Relaxed crystal structures

SrZnV(PO4)2 (P-1), relaxed in r2SCAN+U:
{"group": "P-1", "cell": {"a": 5.475, "b": 6.855, "c": 9.401, "alpha": 110.79, "beta": 102.19, "gamma": 97.59}, "sites": [["Sr", "2i", 0.2441, 0.2952, 0.0465], ["Zn", "2i", 0.007, 0.1155, 0.3575], ["V", "2i", 0.3628, 0.6438, 0.4383], ["P", "2i", 0.1588, 0.4814, 0.7023], ["P", "2i", 0.3923, 0.9199, 0.2307], ["O", "2i", 0.0015, 0.2529, 0.5806], ["O", "2i", 0.0437, 0.3768, 0.2998], ["O", "2i", 0.2012, 0.9462, 0.0984], ["O", "2i", 0.2636, 0.4977, 0.8685], ["O", "2i", 0.3276, 0.6944, 0.2279], ["O", "2i", 0.3313, 0.0303, 0.7826], ["O", "2i", 0.363, 0.0821, 0.3899], ["O", "2i", 0.3764, 0.5535, 0.6377]]}

Sr(VO)2(PO4)2 (Fdd2), relaxed in r2SCAN+U:
{"group": "Fdd2", "cell": {"a": 11.894, "b": 15.987, "c": 7.257}, "sites": [["Sr", "8a", 0, 0, 0], ["V", "16b", 0.1108, 0.1185, 0.6052], ["P", "16b", 0.0001, 0.2094, 0.9949], ["O", "16b", 0.002, 0.084, 0.4934], ["O", "16b", 0.0102, 0.151, 0.8274], ["O", "16b", 0.0132, 0.3469, 0.6659], ["O", "16b", 0.103, 0.2324, 0.485], ["O", "16b", 0.1055, 0.2654, 0.0053]]}
